Relaxed surfaces of LiAsTeO6 (P-31c)

Miller indices refer to the conventional cell with roughly a = 5.0 Å, c = 9.4 Å. A slab's termination, or an adsorbate's site, needn't be the most stable one. Unless it was free, the lattice is the bulk crystal's, which may come from another functional.

A (0001) slab (8 As, 8 Li, 48 O and 8 Te atoms), relaxed in r2SCAN:
72
Lattice="4.9572 0 0 0 8.5861 0 0 0 33.1314" pbc="T T F"
Li 0.017 0.013 7.816
O 4.09 1.61 8.446
O 1.501 2.691 8.429
O 4.361 4.236 8.432
O 1.6 5.981 8.413
O 4 7.047 8.431
O 1.85 8.556 8.431
Te 2.48 1.459 9.512
As 0.023 2.886 9.472
Te 0.02 5.717 9.472
As 2.476 7.154 9.481
O 0.856 1.608 10.546
O 3.459 2.77 10.524
O 0.692 4.245 10.535
O 3.346 5.903 10.505
O 0.958 7.057 10.528
O 3.145 8.532 10.516
Li 2.48 4.312 11.828
Li 0.019 8.582 11.868
O 1.829 0.062 13.162
O 4 1.552 13.162
O 1.625 2.689 13.162
O 4.307 4.357 13.161
O 1.523 5.847 13.162
O 4.103 6.983 13.162
As 2.484 1.435 14.205
Te 0.005 2.866 14.202
As 0.007 5.727 14.204
Te 2.485 7.159 14.205
O 3.14 0.063 15.248
O 0.967 1.553 15.246
O 3.345 2.689 15.246
O 0.662 4.355 15.246
O 3.447 5.846 15.247
O 0.866 6.982 15.247
Li 4.956 0.002 16.568
Li 2.48 4.291 16.563
O 4.091 1.604 17.885
O 1.512 2.74 17.885
O 4.296 4.23 17.884
O 1.613 5.898 17.885
O 3.988 7.034 17.885
O 1.817 8.524 17.885
Te 2.473 1.427 18.929
As 4.952 2.858 18.926
Te 4.951 5.721 18.926
As 2.472 7.152 18.927
O 0.854 1.604 19.969
O 3.436 2.742 19.97
O 0.65 4.231 19.969
O 3.333 5.897 19.97
O 0.955 7.032 19.97
O 3.129 8.522 19.97
Li 2.459 4.297 21.264
Li 4.955 8.567 21.303
O 1.786 0.048 22.597
O 3.977 1.523 22.607
O 1.622 2.685 22.586
O 4.291 4.347 22.615
O 1.521 5.822 22.603
O 4.09 6.976 22.626
Te 4.956 2.834 23.62
As 2.455 1.407 23.66
As 0.002 5.725 23.65
Te 2.459 7.162 23.659
O 3.075 0.057 24.7
O 0.977 1.602 24.703
O 3.346 2.683 24.686
O 0.628 4.323 24.701
O 3.436 5.832 24.7
O 0.879 6.898 24.718
Li 2.462 4.28 25.316

A (0001) slab (4 As, 4 Li, 24 O and 4 Te atoms), relaxed in r2SCAN with the first 18 atoms held:
36
Lattice="4.9572 0 0 -2.4786 4.2931 0 0 0 31.8145" pbc="T T F"
Li 0 0 11.848
O 1.822 0.059 13.165
O 3.995 1.549 13.165
O 1.618 2.686 13.165
As 2.479 1.431 14.207
Te 0 2.862 14.207
O 3.135 0.059 15.249
O 0.962 1.549 15.249
O 3.339 2.686 15.249
Li 0 0 16.566
O -0.86 1.607 17.883
O 1.517 2.744 17.883
O -0.656 4.234 17.883
Te 2.479 1.431 18.925
As 0 2.862 18.925
O 0.86 1.607 19.967
O -1.517 2.744 19.967
O 0.656 4.234 19.967
Li 0 0 7.843
O -0.873 1.632 8.33
O 1.501 2.721 8.33
O -0.629 4.233 8.33
As 0 2.862 9.408
Te 2.479 1.431 9.463
O 0.806 1.581 10.434
O -1.512 2.805 10.434
O 0.706 4.2 10.434
Li 0 0 21.513
O 1.807 0.057 22.603
O 4.005 1.537 22.603
O 1.624 2.7 22.603
As 2.479 1.431 23.68
Te 0 2.862 23.677
O 3.113 0.064 24.687
O 0.978 1.565 24.687
O 3.345 2.664 24.687
